Relaxed structures: amorphous SiO2/HfO2 with an oxide layer of 50% Ce and 50% La

Each slab has the added oxide between SiO2 below and HfO2 above. Learned potentials melted, quenched and relaxed it. DFT then relaxed only its middle, for up to 12 steps.

A slab (Ce4Hf24La4O110Si24), relaxed in r2SCAN:
166
Lattice="10.5 0 0 0 10.5 0 0 0 29" pbc="T T F"
O 3.696 0.195 5.038
O 1.957 2.213 5.076
O 0.95 10.071 5.125
O 6.264 9.827 5.239
O 7.103 7.134 5.412
O 8.821 9.131 5.421
Si 2.177 0.62 5.498
O 6.562 4.452 5.506
O 9.173 5.46 5.502
O 1.336 4.87 5.592
O 0.394 7.495 5.753
Si 5.102 0.3 5.895
Si 2.313 3.588 5.942
O 3.919 3.954 5.851
Si 7.601 5.665 5.949
Si 7.304 8.705 5.866
Si 10.387 9.056 5.909
O 5.554 1.892 6.014
Si 0.138 5.901 6.103
Si 5.445 3.518 6.309
O 2.238 0.575 7.107
O 4.855 10.169 7.379
O 2.057 3.175 7.49
O 6.982 8.707 7.48
O 10.259 9.547 7.452
O 7.612 5.646 7.571
O 0.058 5.784 7.717
O 5.776 3.847 7.899
Si 1.889 1.726 8.174
Si 5.565 8.991 8.245
O 4.657 7.613 8.284
O 0.335 1.472 8.571
O 2.435 6.14 8.627
Si 6.919 4.729 8.703
Si 10.296 10.442 8.78
Si 0.868 6.03 9.075
O 2.952 1.571 9.346
O 8.252 3.953 9.287
Si 3.545 7.106 9.326
O 5.771 9.408 9.773
O 0.959 9.943 9.766
O 8.99 10.356 9.757
O 2.965 8.474 9.901
O 0.38 4.781 9.988
O 6.16 5.247 10.024
O 0.597 7.354 9.976
Si 9.357 4.272 10.449
O 4.006 3.625 10.495
Si 1.475 8.642 10.495
Si 3.647 2.031 10.709
O 3.944 6.257 10.655
O 4.995 1.165 10.92
Si 4.849 4.947 10.902
O 9.829 2.92 11.192
Si 5.716 10.234 11.155
Si 8.801 10.122 11.394
O 8.726 5.318 11.488
O 7.228 10.439 11.634
O 2.641 1.897 11.947
O 9.265 8.706 12.001
O 1.612 8.874 12.07
O 9.568 0.704 12.357
O 4.961 9.467 12.384
O 4.912 4.784 12.506
La 1.985 4.184 12.646
Si 9.51 2.289 12.667
O 8.193 3.043 13.244
O 0.422 5.907 13.153
O 6.377 6.843 13.161
O 0.281 2.794 13.598
Ce 8.694 5.249 13.637
Ce 0.168 8.044 13.626
Ce 3.046 10.481 13.555
Si 5.455 5.656 13.798
Hf 5.995 8.613 14.067
O 4.144 1.541 14.239
O 7.475 9.828 14.458
O 6.513 4.74 14.599
O 1.905 8.922 14.583
O 2.909 3.991 14.657
O 4.214 6.24 14.652
O 9.029 1.411 15.04
O 9.237 6.815 15.056
O 4.52 9.503 15.07
Si 8.636 10.383 15.449
O 1.763 1.097 15.534
O 9.957 9.485 15.467
Hf 0.129 2.491 15.731
La 7.07 2.825 15.708
O 9.418 4.192 15.696
O 6.288 7.644 15.812
Hf 3.371 2.355 15.913
Hf 3.159 5.407 16.228
O 1.399 6.42 16.232
O 1.595 3.612 16.631
O 5.207 1.552 16.683
O 4.489 3.945 16.734
O 7.861 0.225 16.845
Hf 10.029 6.049 16.838
La 1.522 9.328 16.847
Ce 5.582 9.943 17.119
Si 6.226 6.846 17.225
O 7.359 5.725 17.501
O 4.591 6.554 17.547
O 10.142 1.943 17.66
O 10.329 7.786 17.889
O 3.043 2.099 18.077
O 3.684 9.938 18.089
O 7.05 2.827 18.156
O 6.66 8.129 18.16
Hf 5.037 2.996 18.542
O 10.136 4.777 18.458
Hf 1.197 3.442 18.642
O 2.584 4.924 18.615
Hf 8.437 1.169 18.752
O 6.549 0.073 19.034
O 1.301 9.949 19.191
Hf 3.001 0.7 19.618
O 5.212 4.681 19.588
O 8.952 9.881 19.59
La 7.88 4.714 19.701
Hf 3.781 6.179 19.677
Hf 0.077 8.446 19.749
Hf 7.141 8.856 19.926
O 4.756 1.79 20.076
O 1.81 7.319 20.144
O 1.669 2.157 20.157
O 8.703 2.45 20.18
O 8.645 7.407 20.193
O 5.247 7.511 20.221
O 3.446 0.618 21.82
O 6.951 0.619 21.82
O 10.449 0.618 21.821
O 3.454 5.869 21.82
O 6.955 5.868 21.817
O 10.451 5.867 21.819
O 3.455 3.146 22.02
O 6.956 3.147 22.017
O 10.454 3.146 22.019
O 3.454 8.397 22.015
O 6.952 8.396 22.012
O 10.454 8.396 22.015
Hf 1.703 2.034 22.306
Hf 5.206 2.036 22.305
Hf 8.704 2.034 22.306
Hf 1.704 7.285 22.302
Hf 5.203 7.285 22.3
Hf 8.703 7.284 22.299
Hf 3.455 4.62 23.407
Hf 6.956 4.623 23.405
Hf 10.454 4.62 23.407
Hf 3.452 9.872 23.405
Hf 6.952 9.869 23.404
Hf 10.452 9.87 23.405
O 1.701 0.666 23.779
O 5.2 0.667 23.777
O 8.702 0.667 23.781
O 1.703 3.474 23.834
O 5.207 3.476 23.831
O 8.704 3.477 23.831
O 1.704 5.915 23.775
O 5.206 5.917 23.774
O 8.703 5.919 23.778
O 1.702 8.725 23.827
O 5.203 8.725 23.828
O 8.701 8.726 23.824

A slab (Ce4Hf24La4O110Si24), relaxed in r2SCAN:
166
Lattice="10.5 0 0 0 10.5 0 0 0 30" pbc="T T F"
O 8.274 3.358 5.473
O 6.327 1.685 5.554
O 5.627 4.313 5.788
O 10.084 5.055 5.882
O 4.597 10.316 5.914
O 1.891 0.118 6.013
Si 6.782 3.162 6.045
O 0.167 2.249 6.187
Si 9.652 3.538 6.329
O 1.067 7.062 6.335
O 9.786 10.264 6.314
O 9.02 7.674 6.354
O 7.184 9.766 6.416
Si 5.993 0.391 6.482
O 3.303 5.57 6.629
O 3.271 8.268 6.554
Si 3.222 9.884 6.634
Si 0.534 0.724 6.716
Si 10.114 6.482 6.692
Si 8.67 9.215 6.845
Si 2.508 6.942 7.046
Si 4.653 4.762 7.054
O 6.888 3.154 7.673
O 4.352 3.371 7.89
O 9.363 3.619 7.912
O 5.704 0.952 8.006
O 5.41 5.811 8.02
O 3.261 10.345 8.186
O 0.81 0.624 8.346
O 9.987 6.098 8.284
Si 5.638 2.513 8.479
O 8.748 9.251 8.466
O 2.224 7.022 8.639
Si 9.175 4.836 8.951
O 6.569 7.898 8.964
Si 2.168 0.381 9.236
O 7.698 5.417 9.215
Si 6.348 6.304 9.22
Si 7.749 8.812 9.657
Si 2.32 7.917 10.011
O 1.659 9.442 10.017
O 5.901 2.302 10.054
O 2.421 1.674 10.174
O 7.256 10.255 10.27
O 9.785 4.383 10.383
O 3.838 8.238 10.427
O 9.317 1.589 10.618
O 5.707 5.93 10.645
Si 6.227 0.886 10.835
O 8.594 8.04 10.784
O 4.86 0.066 11.057
O 1.745 6.867 11.134
O 2.632 4.268 11.183
Si 9.718 2.966 11.276
Si 2.268 2.678 11.518
Si 4.448 9.099 11.682
Ce 9.71 10.193 11.911
O 0.683 2.815 11.954
Si 2.467 5.667 12.018
O 5.739 8.149 12.034
Si 5.475 6.535 12.134
O 6.719 1.381 12.289
O 8.562 3.46 12.356
La 8.904 6.251 12.386
O 3.939 6.146 12.55
O 3.076 2.101 12.736
O 0.797 10.488 12.845
O 3.7 9.395 13.031
O 6.645 6.052 13.137
Si 7.783 2.254 13.235
O 1.363 5.513 13.23
O 9.293 8.378 13.313
O 8.946 1.17 13.531
La 4.489 0.838 14.041
O 6.848 2.942 14.312
Si 1.306 4.742 14.697
O 10.447 3.843 14.849
O 9.102 6.39 14.811
La 0.787 1.394 14.883
Si 9.308 8.06 14.925
O 2.604 3.868 14.96
O 2.946 0.41 15.638
Ce 6.687 6.369 15.624
O 7.879 8.499 15.611
O 6.217 0.907 15.741
O 0.08 8.634 15.67
O 5.187 4.885 15.784
O 1.132 5.728 16.009
O 7.768 4.514 16.249
O 9.574 1.045 16.286
Hf 6.292 3.027 16.319
Hf 9.649 4.918 16.522
Ce 7.91 0.103 16.829
O 4.371 2.548 16.818
Ce 3.358 4.603 17.006
O 1.641 2.146 17.129
Hf 3.258 0.991 17.509
O 9.288 6.587 17.572
O 6.407 6.754 17.585
La 0.948 7.867 17.685
O 7.296 2.104 17.783
O 2.669 6.329 18.22
O 2.607 9.573 18.179
O 9.98 4.024 18.305
O 6.607 9.21 18.264
O 5.829 4.122 18.439
O 9.315 9.137 18.439
Hf 7.891 7.631 18.645
O 2.577 3.907 18.912
Hf 0.892 2.562 18.956
O 4.97 0.836 19.117
O 10.055 1.245 19.407
O 2.39 1.309 19.546
Hf 6.332 2.383 19.555
O 7.775 6.11 19.982
O 0.476 6.284 19.959
Hf 5.996 9.851 20.039
Hf 9.481 4.944 20.134
Hf 2.349 5.457 20.105
Hf 2.528 9.963 20.138
O 7.481 0.758 20.191
Hf 5.83 5.177 20.172
Hf 9.335 10.166 20.179
O 4.203 6.172 20.391
O 0.739 9.162 20.531
O 4.814 3.427 20.644
O 7.726 3.599 20.586
O 7.746 8.702 20.58
O 4.243 9.004 20.634
O 0.672 3.724 20.662
O 2.528 4.82 22.268
O 6.029 4.824 22.269
O 9.52 4.824 22.27
O 2.528 10.069 22.263
O 6.029 10.072 22.265
O 9.519 10.073 22.264
O 2.531 2.293 22.459
O 6.033 2.296 22.464
O 9.53 2.297 22.462
O 2.53 7.543 22.461
O 6.03 7.545 22.465
O 9.529 7.546 22.462
Hf 4.281 3.409 22.75
Hf 0.781 8.657 22.746
Hf 4.282 8.658 22.747
Hf 0.781 3.409 22.75
Hf 7.78 3.413 22.753
Hf 7.78 8.662 22.75
Hf 2.531 0.821 23.846
Hf 6.031 0.823 23.85
Hf 9.53 0.824 23.848
Hf 2.531 6.072 23.851
Hf 6.031 6.073 23.854
Hf 9.529 6.074 23.853
O 0.779 4.778 24.221
O 4.28 4.778 24.224
O 7.778 4.78 24.232
O 0.778 10.028 24.216
O 4.28 10.027 24.218
O 7.779 10.029 24.226
O 0.782 1.969 24.275
O 4.28 1.968 24.276
O 7.782 1.97 24.276
O 0.781 7.22 24.276
O 4.28 7.22 24.278
O 7.782 7.222 24.279

A slab (Ce4Hf24La4O110Si24), relaxed in r2SCAN:
166
Lattice="10.5 0 0 0 10.5 0 0 0 30" pbc="T T F"
O 10.432 10.447 5.358
O 2.629 0.649 5.459
O 0.204 5.222 5.456
O 7.85 9.579 5.482
O 0.784 2.546 5.637
O 2.8 4.302 5.576
O 8.093 5.905 5.647
O 5.471 4.987 5.688
O 6.049 7.687 5.841
O 9.876 7.841 5.81
Si 1.084 0.961 5.94
O 5.212 10.276 5.855
Si 1.238 4.073 6.037
Si 9.383 9.387 6.051
O 4.524 2.376 6.172
Si 6.55 6.152 6.154
Si 9.622 6.257 6.157
Si 6.425 9.243 6.239
Si 4.026 0.804 6.328
Si 4.257 4.004 6.271
O 1.032 0.646 7.528
O 1.184 4.244 7.649
O 6.723 6.075 7.749
O 9.28 9.691 7.657
O 4.113 4.438 7.829
O 9.85 6.064 7.775
O 6.734 9.429 7.841
O 3.598 0.367 7.861
Si 2.177 0.593 8.65
Si 8.024 10.09 8.605
O 7.815 1.216 8.695
Si 0.467 5.274 8.669
O 5.628 2.714 8.975
O 1.892 9.557 9.222
Si 4.692 3.992 9.253
O 1.675 6.147 9.262
Si 6.661 6.225 9.363
Si 6.981 2.192 9.696
O 1.847 1.646 9.806
O 10.275 4.494 9.908
O 5.596 5.149 9.915
O 6.181 7.635 9.956
O 8.082 5.943 10.106
O 8.129 9.602 10.127
O 7.989 3.339 10.22
O 3.62 7.558 10.227
O 3.548 3.679 10.318
Si 2.311 6.712 10.627
O 4.997 9.87 10.572
Si 8.84 4.633 10.651
Si 1.309 9.309 10.686
Si 4.954 8.249 10.798
O 10.376 10.009 10.917
O 6.415 1.57 11.081
O 1.189 7.765 11.17
Si 8.762 9.915 11.639
Si 5.758 0.241 11.704
Ce 0.761 1.646 11.695
O 2.259 10.172 11.67
Si 3.219 4.104 11.849
O 2.645 5.631 11.764
O 9.054 0.979 12.209
O 9.23 4.679 12.235
O 7.072 9.979 12.333
O 2.028 3.18 12.399
O 5.003 8.105 12.422
O 4.577 3.946 12.713
O 9.008 8.673 12.698
O 4.948 0.582 13.05
O 7.019 4.716 13.454
Ce 3.19 9.708 13.614
O 1.165 0.799 13.662
Si 8.622 4.687 13.773
O 2.198 7.997 13.821
Si 5.482 4.397 13.989
La 7.532 1.451 14.075
Ce 6.511 8.287 14.098
La 0.013 7.942 14.194
O 9.081 3.339 14.55
O 4.847 5.718 14.604
O 9.1 5.973 14.657
O 5.734 3.144 15.01
O 7.236 9.892 15.129
O 4.552 8.908 15.232
Si 0.887 0.877 15.257
O 9.775 0.765 15.518
O 1.885 10.159 15.698
O 6.788 7.053 15.886
O 1.197 2.297 15.979
O 9.551 8.147 16.275
O 7.592 1.915 16.488
O 3.881 1.699 16.623
Hf 9.577 2.74 16.629
La 4.448 6.542 16.637
Hf 8.49 6.593 16.739
Hf 5.708 2.584 17.037
O 8.285 4.468 17.131
Ce 3.705 10.002 17.1
O 4.313 4.127 17.404
La 8.155 10.11 17.398
O 2.591 8.098 17.624
O 0.545 3.774 17.695
Hf 2.472 2.782 17.766
O 5.305 8.451 17.771
O 5.752 0.717 18.013
O 9.642 1.373 18.152
O 1.958 0.878 18.291
O 7.838 7.837 18.428
O 6.023 5.833 18.626
O 9.627 6.055 18.613
O 6.307 3.287 19.008
O 2.529 4.519 19.051
Hf 7.786 4.657 19.109
O 9.642 9.496 19.347
O 3.954 2.431 19.545
Hf 4.504 4.539 19.522
Hf 0.495 4.558 19.542
Hf 5.942 7.777 19.471
Hf 0.417 0.746 19.557
Hf 2.581 8.014 19.558
O 3.963 9.662 19.612
O 4.059 6.681 19.715
O 9.222 3.629 19.802
Hf 5.039 0.772 19.861
Hf 9.404 7.621 19.866
O 1.114 6.602 20.096
O 1.178 2.596 20.227
O 6.631 9.796 20.193
O 1.474 9.593 20.286
O 7.753 6.404 20.526
O 5.31 4.749 21.636
O 5.441 7.929 21.639
O 0.112 0.805 21.828
O 0.228 4.62 21.789
O 10.496 7.917 21.811
O 2.654 7.99 21.901
O 2.671 0.872 22.046
O 5.466 1.025 21.958
O 2.731 4.528 21.96
Hf 1.831 2.736 22.188
Hf 1.625 6.191 22.206
Hf 6.658 9.685 22.194
O 7.926 4.229 22.25
Hf 1.543 9.687 22.271
Hf 6.867 6.055 22.377
O 7.902 8.081 22.421
O 7.977 0.597 22.846
Hf 6.778 2.534 23.336
Hf 4.141 7.963 23.315
Hf 9.505 4.414 23.434
Hf 4.261 4.664 23.469
Hf 9.563 7.756 23.472
Hf 4.193 0.777 23.568
Hf 9.738 1.077 23.567
O 3.417 2.741 23.638
O 0.502 2.74 23.713
O 0.311 6.166 23.776
O 2.998 6.281 23.805
O 5.49 6.493 23.751
O 5.436 9.5 23.764
O 8.371 6.106 23.895
O 2.887 9.623 23.877
O 10.409 9.651 23.92
O 8.589 2.686 24.276
O 5.949 4.019 24.256
O 5.719 1.467 24.576

A slab (Ce4Hf24La4O110Si24), relaxed in r2SCAN:
166
Lattice="10.5 0 0 0 10.5 0 0 0 29" pbc="T T F"
O 8.019 7.15 5.018
O 6.321 9.27 5.123
O 5.318 6.712 5.27
O 4.869 4.063 5.411
O 8.17 0.663 5.473
O 5.598 1.404 5.645
Si 6.573 7.713 5.596
O 0.346 6.641 5.665
O 3.066 2.214 5.823
Si 6.651 0.181 5.91
O 2.818 5.676 5.916
Si 4.449 5.534 6.011
O 0.367 1.914 6.061
Si 4.62 2.615 6.143
Si 9.285 6.987 6.056
O 8.524 3.012 6.242
Si 9.27 1.555 6.338
O 1.88 10.378 6.388
Si 1.857 1.486 6.62
Si 1.638 6.504 6.667
O 9.398 8.479 6.709
O 8.886 5.684 6.939
O 2.342 7.92 6.987
O 6.735 7.722 7.216
Si 8.494 4.187 7.355
O 6.513 10.289 7.508
O 4.791 5.529 7.606
Si 1.972 9.331 7.622
O 9.37 0.597 7.662
O 4.869 2.918 7.744
Si 9.541 9.507 7.965
O 7.057 4.287 8.055
O 1.124 5.967 8.133
O 2.27 1.735 8.208
Si 6.81 8.898 8.326
O 9.59 3.572 8.383
Si 5.484 4.293 8.4
O 0.569 9.319 8.458
O 3.149 9.835 8.614
Si 0.3 4.731 8.99
O 8.322 9.017 8.95
O 5.659 8.853 9.425
O 1.479 3.781 9.554
Si 1.781 2.19 9.652
Si 4.049 8.894 9.694
O 3.687 7.296 9.805
O 5.155 4.75 9.938
O 0.397 1.443 10.038
O 10.052 5.454 10.246
O 2.955 1.819 10.675
Si 4.347 6.055 10.731
O 8.401 0.936 11.116
O 3.836 9.724 11.068
Si 9.828 1.638 11.226
O 9.498 3.215 11.448
O 3.095 5.3 11.438
Si 3.753 0.764 11.632
Si 9.862 4.787 11.745
O 5.299 6.728 11.799
O 5.223 1.325 11.899
Ce 6.79 2.88 12.036
O 0.082 0.99 12.536
O 0.752 4.879 12.542
O 8.665 5.305 12.659
Si 2.278 5.357 12.828
O 2.777 0.582 12.932
La 8.276 10.018 13.103
O 5.745 3.937 13.234
O 2.224 6.959 13.286
O 7.8 7.735 13.3
Si 1.28 0.384 13.465
O 7.853 2.023 13.629
O 0.814 9.29 13.579
La 5.508 7.658 13.864
O 2.816 4.452 14.024
Si 1.331 7.867 14.305
O 6.312 9.822 14.325
Hf 8.554 6.319 14.486
O 10.459 7.123 14.761
O 1.106 1.034 14.919
O 6.609 5.812 15.234
O 8.915 0.132 15.313
O 9.361 4.417 15.304
La 4.878 3.956 15.428
O 2.226 8.387 15.54
Ce 8.514 2.502 15.661
O 7.745 7.872 15.969
La 1.402 4.138 16.054
O 3.208 2.54 16.245
O 6.482 2.278 16.295
O 5.061 8.11 16.337
O 3.24 5.669 16.378
Ce 6.858 9.814 16.397
Ce 0.304 10.142 16.397
O 10.375 2.021 17.163
Hf 6.59 6.596 17.218
Hf 3.336 7.423 17.228
O 9.321 9.088 17.631
O 6.32 4.625 17.717
O 7.893 0.683 17.845
O 0.827 5.68 17.815
O 5.019 0.545 17.932
O 1.715 0.285 17.966
Hf 3.195 1.781 18.049
O 8.467 6.232 18.023
O 1.431 8.205 17.973
O 8.409 3.089 18.172
O 4.867 6.58 18.31
Hf 6.477 2.236 18.441
Hf 10.163 7.303 18.43
O 1.914 3.232 18.499
Si 9.816 2.325 18.674
O 4.575 3.042 18.789
O 6.741 8.868 18.797
O 3.521 8.639 19.212
Hf 8.464 9.952 19.412
Hf 1.36 4.787 19.541
Hf 8.266 4.762 19.541
Hf 5.086 4.926 19.508
Hf 1.753 9.57 19.556
Hf 5.085 9.857 19.555
O 9.877 1.021 19.678
O 10.151 3.558 19.696
O 10.247 8.816 19.887
O 3.233 0.621 20.007
O 6.695 0.732 20.039
O 6.74 3.517 20.019
O 3.146 5.638 19.991
O 6.749 6.072 20.073
O 10.165 6.074 20.064
O 1.451 4.842 21.663
O 4.946 4.844 21.665
O 8.456 4.846 21.665
O 1.446 10.093 21.657
O 4.956 10.094 21.658
O 8.451 10.096 21.658
O 1.455 2.122 21.846
O 4.949 2.122 21.851
O 8.452 2.121 21.851
O 1.452 7.368 21.855
O 4.951 7.37 21.853
O 8.449 7.37 21.853
Hf 3.201 1.004 22.136
Hf 6.701 1.005 22.139
Hf 10.203 1.002 22.138
Hf 3.201 6.251 22.148
Hf 6.7 6.254 22.145
Hf 10.2 6.252 22.148
Hf 1.454 3.586 23.244
Hf 4.95 3.587 23.246
Hf 8.454 3.587 23.244
Hf 1.451 8.837 23.242
Hf 4.952 8.839 23.242
Hf 8.451 8.841 23.242
O 3.197 4.878 23.621
O 6.701 4.88 23.616
O 10.206 4.88 23.622
O 3.199 10.128 23.604
O 6.703 10.133 23.614
O 10.2 10.132 23.613
O 3.201 2.434 23.671
O 6.701 2.44 23.667
O 10.205 2.437 23.664
O 3.203 7.688 23.674
O 6.7 7.691 23.671
O 10.199 7.69 23.67

A slab (Ce4Hf24La4O110Si24), relaxed in r2SCAN:
166
Lattice="10.5 0 0 0 10.5 0 0 0 30" pbc="T T F"
O 5.676 0.878 5.31
O 5.989 3.707 5.442
O 4.788 8.552 5.526
O 7.83 5.786 5.718
O 5.156 6.067 6.073
Si 5.198 10.013 6.129
Si 5.959 2.256 6.192
Si 6.423 5.077 6.218
O -0.001 6.681 6.165
O 2.629 6.923 6.205
Si 4.192 7.309 6.432
O 2.158 2.069 6.587
O 1.403 4.589 6.582
Si 8.938 6.659 6.572
O 8.448 8.192 6.566
O 8.978 0.225 6.8
O 7.445 2.252 6.815
O 3.774 10.405 6.798
Si 1.363 6.176 6.905
O 10.113 2.678 7.108
O 6.44 9.789 7.15
O 4.737 2.256 7.292
Si 1.163 3.161 7.268
Si 3.377 1.341 7.382
Si 8.837 1.728 7.413
Si 8.029 9.513 7.358
O 6.666 4.734 7.812
O 4.245 7.67 8.03
O 8.926 6.031 8.083
O 1.363 6.406 8.533
O 6.693 7.176 8.653
O 1.645 3.34 8.824
Si 7.486 5.762 8.766
O 2.813 1.052 8.88
O 8.643 1.626 9.02
O 8.263 9.516 8.969
Si 5.213 7.354 9.27
Si 2.47 2.367 9.806
O 4.889 5.785 9.765
Si 8.61 0.277 9.949
Si 1.222 6.203 10.123
O 7.784 5.116 10.24
O 3.771 3.243 10.252
O 10.463 5.208 10.324
O 10.186 0.131 10.372
O 5.114 8.397 10.454
Si 3.998 4.826 10.691
O 2.514 5.463 10.779
O 0.929 7.589 10.882
Si 9.146 4.718 11.033
O 1.621 1.908 11.115
O 7.61 0.335 11.187
O 9.253 3.133 11.368
Si 0.66 0.642 11.527
O 1.617 9.934 11.956
La 5.617 9.96 12.014
O 4.671 4.654 12.171
Si 1.088 8.398 12.293
O 8.968 5.34 12.546
O 10.157 1.131 12.771
Si 9.238 2.491 12.869
O 2.328 7.71 13.061
O 10.259 8.555 13.155
O 4.194 0.682 13.385
O 7.749 2.41 13.449
O 1.129 5.316 13.357
Ce 6.544 4.412 13.458
Si 10.121 5.083 13.741
La 2.895 3.904 13.78
O 4.7 8.208 13.809
O 7.055 8.993 13.764
O 10.079 3.41 13.957
O 6.562 6.365 14.302
Si 3.172 7.993 14.396
Si 6.14 7.919 14.537
La 9.056 9.95 14.472
O 2.127 1.731 14.636
Si 3.271 0.54 14.696
O 5.276 4.047 14.894
O 9.442 5.766 14.995
O 2.696 9.473 14.959
O 3.221 6.694 15.362
O 2.435 4.142 15.974
O 4.096 0.799 16.079
O 5.994 8.058 16.14
O 0.239 0.375 16.159
O 9.157 8.472 16.245
Ce 0.76 2.65 16.436
O 7.514 0.104 16.65
Hf 9.585 6.446 16.836
O 0.98 7.43 16.806
O 9.144 2.699 16.985
La 5.574 5.719 16.964
Hf 2.174 5.819 17.066
O 0.326 4.932 17.325
O 7.706 6.271 17.303
Ce 0.534 9.395 17.534
Ce 7.406 8.713 17.781
Hf 7.921 1.537 17.907
Hf 4.202 0.872 17.998
O 2.222 2.072 17.983
O 3.546 6.982 18.026
O 5.864 2.057 18.273
O 5.384 9.816 18.45
O 9.39 0.201 18.622
O 9.53 7.904 18.652
O 2.688 9.777 18.691
O 2.571 4.738 18.873
O 5.83 4.587 19.05
O 6.075 7.36 18.995
Hf 4.313 8.291 19.301
Hf 2.314 2.979 19.886
O 3.767 1.489 20.04
O 7.823 1.75 20.022
Hf 5.903 2.93 20.205
O 0.912 1.507 20.385
O 0.982 7.01 20.401
Hf 9.419 0.638 20.611
Hf 2.44 5.816 20.639
Hf 6.232 5.913 20.584
Hf 2.356 10.478 20.61
O 4.273 6.724 20.715
Hf 9.59 7.743 20.652
O 7.973 6.732 20.794
O 8.343 9.434 20.868
O 4.147 3.873 21.009
O 1.182 4.179 21.027
O 3.956 9.347 21.03
O 0.557 9.516 20.991
O 7.238 4.117 21.063
O 2.486 0.232 22.686
O 5.986 0.236 22.686
O 9.478 0.237 22.687
O 2.487 5.482 22.685
O 5.984 5.485 22.684
O 9.478 5.486 22.685
O 2.49 2.956 22.877
O 5.991 2.959 22.882
O 9.49 2.961 22.883
O 2.491 8.207 22.878
O 5.991 8.209 22.883
O 9.489 8.211 22.883
Hf 0.74 4.073 23.169
Hf 4.24 4.074 23.169
Hf 7.739 4.076 23.172
Hf 0.741 9.323 23.17
Hf 4.241 9.323 23.171
Hf 7.739 9.326 23.174
Hf 2.49 1.487 24.269
Hf 5.99 1.488 24.272
Hf 9.489 1.49 24.271
Hf 2.491 6.736 24.267
Hf 5.99 6.736 24.271
Hf 9.489 6.739 24.27
O 0.737 0.194 24.639
O 4.241 0.194 24.642
O 7.735 0.197 24.646
O 0.737 5.444 24.637
O 4.24 5.443 24.641
O 7.735 5.446 24.644
O 0.743 2.635 24.695
O 4.238 2.635 24.696
O 7.741 2.638 24.698
O 0.743 7.884 24.695
O 4.24 7.885 24.696
O 7.742 7.888 24.698
